Relaxed structures: Pm-3n Nb3Au(110) on Fd-3m LuIr2(110)

1 cell of Nb3Au(110) on 1 of LuIr2(110), with [001] along [1-10]; the film is strained by +1.0% and +1.0% in the plane and −1.1% along its normal. The learned potential PET-MAD placed the film on the substrate, for up to three pairs of terminations. DFT then relaxed up to 6 Å on each side of the interface, with the rest of the substrate held and the rest of the film rigid, and the same atoms of each slab alone.

The interface (8 Au, 20 Ir, 10 Lu and 24 Nb atoms), relaxed in r2SCAN+rVV10:
62
Lattice="5.2542 0 0 0 7.4306 0 0 0 40.32" pbc="T T F"
Lu 0.005 1.981 7.236
Lu 2.63 7.305 7.236
Ir 1.318 4.644 7.334
Ir 3.948 4.637 7.334
Ir 2.63 2.686 8.26
Ir 0 6.6 8.259
Ir 1.318 0.925 9.741
Ir 3.945 0.931 9.742
Lu 0.002 3.735 9.777
Lu 2.629 5.549 9.777
Ir 2.628 2.786 10.981
Ir 0.002 6.501 10.981
Lu 2.627 0 12.314
Lu 0 1.858 12.314
Ir 1.314 4.644 12.314
Ir 3.941 4.644 12.314
Ir 2.641 2.789 13.606
Ir 0.013 6.499 13.606
Lu 5.243 3.743 14.91
Lu 2.615 5.546 14.911
Ir 1.296 0.948 14.958
Ir 3.923 0.911 14.958
Ir 2.631 2.836 16.217
Ir 0.005 6.453 16.217
Lu 5.244 1.918 17.472
Lu 2.617 7.372 17.473
Ir 1.204 4.554 17.596
Ir 3.832 4.736 17.595
Ir 2.799 2.421 18.962
Ir 0.172 6.871 18.962
Nb 4.871 4.383 19.948
Nb 2.244 4.91 19.948
Nb 3.539 0.141 20.515
Nb 0.911 1.723 20.515
Au 3.404 2.782 21.667
Au 0.779 6.512 21.667
Nb 0.852 3.656 22.498
Nb 3.481 5.637 22.497
Nb 2.188 0.845 23.395
Nb 4.816 1.02 23.393
Nb 3.587 3.741 24.331
Nb 0.964 5.555 24.332
Au 0.971 2.793 25.238
Au 3.604 6.501 25.232
Nb 0.976 0.022 26.134
Nb 3.598 1.842 26.126
Nb 4.913 4.646 27.054
Nb 2.288 4.651 27.056
Nb 3.6 0.009 27.977
Nb 0.974 1.857 27.983
Au 3.603 2.789 28.862
Au 0.975 6.504 28.865
Nb 0.974 3.779 29.814
Nb 3.602 5.517 29.807
Nb 4.915 0.928 30.649
Nb 2.29 0.936 30.653
Nb 3.598 3.661 31.6
Nb 0.971 5.635 31.604
Au 0.969 2.85 32.482
Au 3.599 6.439 32.481
Nb 0.975 0.136 33.138
Nb 3.602 1.718 33.137

The slab of Fd-3m LuIr2(110) alone (20 Ir and 10 Lu atoms), relaxed in r2SCAN+rVV10:
30
Lattice="5.2542 0 0 0 7.4306 0 0 0 25.6" pbc="T T F"
Lu 0.005 1.981 7.063
Lu 2.63 7.305 7.063
Ir 1.318 4.644 7.161
Ir 3.948 4.637 7.161
Ir 2.63 2.686 8.087
Ir 0 6.6 8.086
Ir 1.318 0.925 9.568
Ir 3.945 0.931 9.569
Lu 0.002 3.735 9.604
Lu 2.629 5.549 9.604
Ir 2.628 2.786 10.808
Ir 0.002 6.501 10.808
Lu 2.627 0 12.141
Lu 0 1.858 12.141
Ir 1.314 4.644 12.141
Ir 3.941 4.644 12.141
Ir 2.627 2.783 13.412
Ir 5.253 6.505 13.412
Ir 1.313 0.929 14.776
Ir 3.94 0.928 14.776
Lu 0 3.723 14.835
Lu 2.627 5.565 14.835
Ir 2.626 2.806 16.019
Ir 0.001 6.482 16.019
Ir 1.314 4.644 17.413
Ir 3.941 4.644 17.411
Lu 0 1.929 17.546
Lu 2.627 7.358 17.547
Ir 2.627 2.579 18.535
Ir 0 6.708 18.535

The strained slab of Pm-3n Nb3Au(110) alone (8 Au and 24 Nb atoms), relaxed in r2SCAN+rVV10:
32
Lattice="5.2542 0 0 0 7.4306 0 0 0 26.88" pbc="T T F"
Nb 2.204 4.655 6.931
Nb 4.828 4.655 6.932
Nb 0.889 1.902 7.56
Nb 3.516 7.405 7.561
Au 3.516 2.663 8.277
Au 0.889 6.643 8.278
Nb 0.887 3.712 9.292
Nb 3.514 5.594 9.292
Nb 2.199 0.942 10.24
Nb 4.827 0.937 10.238
Nb 3.508 3.671 11.104
Nb 0.885 5.642 11.102
Au 0.879 2.8 12.067
Au 3.512 6.508 12.061
Nb 0.884 0.029 12.963
Nb 3.507 1.849 12.955
Nb 2.197 4.658 13.885
Nb 4.822 4.653 13.883
Nb 3.509 0.016 14.806
Nb 0.883 1.864 14.811
Au 3.512 2.796 15.691
Au 0.884 6.511 15.694
Nb 0.883 3.786 16.643
Nb 3.511 5.524 16.636
Nb 2.199 0.943 17.482
Nb 4.824 0.935 17.478
Nb 3.507 3.668 18.429
Nb 0.88 5.642 18.433
Au 0.878 2.857 19.311
Au 3.508 6.446 19.31
Nb 0.884 0.143 19.967
Nb 3.51 1.725 19.966

The interface (8 Au, 20 Ir, 10 Lu and 24 Nb atoms), relaxed in r2SCAN+rVV10:
62
Lattice="5.2542 0 0 0 7.4306 0 0 0 40.32" pbc="T T F"
Ir 2.639 2.985 6.551
Lu 0.005 3.539 7.542
Lu 2.63 5.595 7.648
Ir 1.326 0.919 7.821
Ir 3.941 0.921 7.819
Ir 0.003 6.402 8.771
Ir 2.63 2.737 9.076
Lu 5.253 1.849 10.3
Ir 1.308 4.647 10.284
Ir 3.948 4.65 10.278
Lu 2.626 7.39 10.297
Ir 0.001 6.504 11.548
Ir 2.629 2.814 11.63
Ir 1.314 0.929 12.899
Ir 3.941 0.929 12.899
Lu 0 3.715 12.899
Lu 2.627 5.573 12.899
Ir 0 6.489 14.177
Ir 2.627 2.741 14.285
Lu 2.627 0.008 15.498
Lu 5.254 1.855 15.489
Ir 1.308 4.638 15.559
Ir 3.945 4.639 15.559
Ir 0 6.603 16.754
Ir 2.627 2.777 16.887
Lu 5.253 3.704 18.088
Lu 2.626 5.556 18.084
Ir 1.31 0.942 18.177
Ir 3.943 0.941 18.177
Au 5.253 6.332 19.584
Ir 2.627 2.85 19.669
Nb 2.626 0.038 20.388
Nb 5.253 1.813 20.369
Nb 1.337 4.579 21.26
Nb 3.914 4.578 21.259
Nb 2.625 1.793 22.23
Nb 5.253 0.029 22.257
Au 5.252 2.775 23.116
Au 2.626 6.466 23.101
Nb 2.626 3.701 23.993
Nb 5.253 5.534 23.977
Nb 1.31 0.914 24.939
Nb 3.941 0.913 24.942
Nb 5.253 3.708 25.862
Nb 2.627 5.556 25.867
Au 2.623 2.777 26.76
Au 0.002 6.485 26.754
Nb 5.251 1.826 27.648
Nb 2.628 0.006 27.656
Nb 1.312 4.63 28.576
Nb 3.941 4.635 28.578
Nb 2.62 1.865 29.528
Nb 5.249 7.395 29.563
Au 5.251 2.806 30.347
Au 2.624 6.492 30.329
Nb 2.624 3.83 31.312
Nb 5.254 5.533 31.501
Nb 1.312 0.906 32.117
Nb 3.932 0.913 32.118
Nb 2.633 5.736 33.019
Nb 0.004 3.572 33.07
Au 2.628 2.858 33.836

The slab of Fd-3m LuIr2(110) alone (20 Ir and 10 Lu atoms), relaxed in r2SCAN+rVV10:
30
Lattice="5.2542 0 0 0 7.4306 0 0 0 25.92" pbc="T T F"
Ir 2.639 2.985 6.602
Lu 0.005 3.539 7.592
Lu 2.63 5.595 7.698
Ir 1.326 0.919 7.871
Ir 3.941 0.921 7.87
Ir 0.003 6.402 8.821
Ir 2.63 2.737 9.126
Ir 1.308 4.647 10.334
Ir 3.948 4.65 10.328
Lu 2.626 7.39 10.347
Lu 5.253 1.849 10.351
Ir 0.001 6.504 11.598
Ir 2.629 2.814 11.681
Ir 1.314 0.929 12.949
Ir 3.941 0.929 12.949
Lu 0 3.715 12.949
Lu 2.627 5.573 12.949
Ir 2.626 2.754 14.269
Ir 0.001 6.529 14.298
Lu 2.626 0.003 15.581
Lu 5.253 1.852 15.574
Ir 1.304 4.634 15.561
Ir 3.947 4.636 15.56
Ir 2.628 2.774 16.804
Ir 5.254 6.453 16.99
Ir 1.318 0.939 18.062
Ir 3.937 0.939 18.064
Lu 2.627 5.583 18.136
Lu 0 3.547 18.292
Ir 2.626 3.036 19.323

The strained slab of Pm-3n Nb3Au(110) alone (8 Au and 24 Nb atoms), relaxed in r2SCAN+rVV10:
32
Lattice="5.2542 0 0 0 7.4306 0 0 0 28" pbc="T T F"
Au -0.001 6.555 6.94
Nb 2.627 7.186 7.671
Nb 5.253 2.02 7.757
Nb 1.307 4.597 8.626
Nb 3.941 4.596 8.625
Nb 2.623 1.778 9.246
Nb 5.25 0.084 9.465
Au 5.249 2.726 10.427
Au 2.624 6.528 10.4
Nb 2.623 3.706 11.162
Nb 5.251 5.521 11.213
Nb 1.304 0.901 12.191
Nb 3.943 0.899 12.193
Nb 5.25 3.701 13.098
Nb 2.624 5.549 13.104
Au 2.62 2.77 13.997
Au 5.253 6.478 13.991
Nb 5.248 1.819 14.885
Nb 2.625 7.429 14.893
Nb 1.309 4.622 15.813
Nb 3.938 4.628 15.815
Nb 2.617 1.858 16.765
Nb 5.247 7.387 16.799
Au 5.248 2.799 17.584
Au 2.621 6.484 17.566
Nb 2.621 3.822 18.549
Nb 5.251 5.526 18.738
Nb 1.309 0.898 19.354
Nb 3.929 0.905 19.354
Nb 0.002 3.564 20.307
Nb 2.63 5.728 20.255
Au 2.625 2.85 21.072

The interface (8 Au, 20 Ir, 10 Lu and 24 Nb atoms), relaxed in r2SCAN+rVV10:
62
Lattice="5.2542 0 0 0 7.4306 0 0 0 40.32" pbc="T T F"
Lu 0.005 1.981 6.931
Lu 2.63 7.305 6.93
Ir 1.318 4.644 7.028
Ir 3.948 4.637 7.029
Ir 2.63 2.686 7.955
Ir 0 6.6 7.953
Ir 1.318 0.925 9.436
Ir 3.945 0.931 9.437
Lu 0.002 3.735 9.472
Lu 2.629 5.549 9.471
Ir 2.628 2.786 10.676
Ir 0.002 6.501 10.676
Lu 2.627 0 12.009
Lu 0 1.858 12.009
Ir 1.314 4.644 12.009
Ir 3.941 4.644 12.009
Ir 2.629 2.795 13.332
Ir 0.001 6.536 13.26
Ir 3.941 0.914 14.612
Lu 0 3.752 14.601
Lu 2.62 5.545 14.562
Ir 1.335 0.899 14.663
Ir 2.652 2.827 15.936
Ir 5.229 6.421 15.871
Lu 0.02 1.889 17.083
Lu 2.631 7.254 17.133
Ir 1.252 4.553 17.279
Ir 3.875 4.656 17.301
Ir 0.253 6.588 18.563
Ir 2.459 3.308 19.263
Au 3.816 0.986 19.406
Nb 5.041 4.019 19.566
Nb 1.242 1.248 20.111
Nb 2.509 5.708 20.115
Nb 5.164 6.532 21.139
Nb 4.07 2.075 21.866
Nb 1.321 3.685 21.86
Au 3.892 4.75 22.72
Au 1.431 0.969 22.815
Nb 3.97 0.102 23.645
Nb 1.352 5.622 23.642
Nb 0.002 2.867 24.52
Nb 2.644 2.869 24.576
Nb 1.335 0.061 25.491
Nb 3.961 5.644 25.485
Au 3.964 0.99 26.378
Au 1.331 4.713 26.383
Nb 1.336 1.941 27.279
Nb 3.959 3.761 27.271
Nb 0.02 6.565 28.2
Nb 2.649 6.571 28.201
Nb 3.958 1.899 29.186
Nb 1.328 3.801 29.151
Au 1.332 0.996 29.952
Au 3.959 4.742 29.97
Nb 1.332 5.765 30.936
Nb 3.962 0.038 31.124
Nb 0.021 2.841 31.74
Nb 2.64 2.848 31.741
Nb 1.341 0.24 32.642
Nb 3.967 5.507 32.693
Au 1.336 4.793 33.459
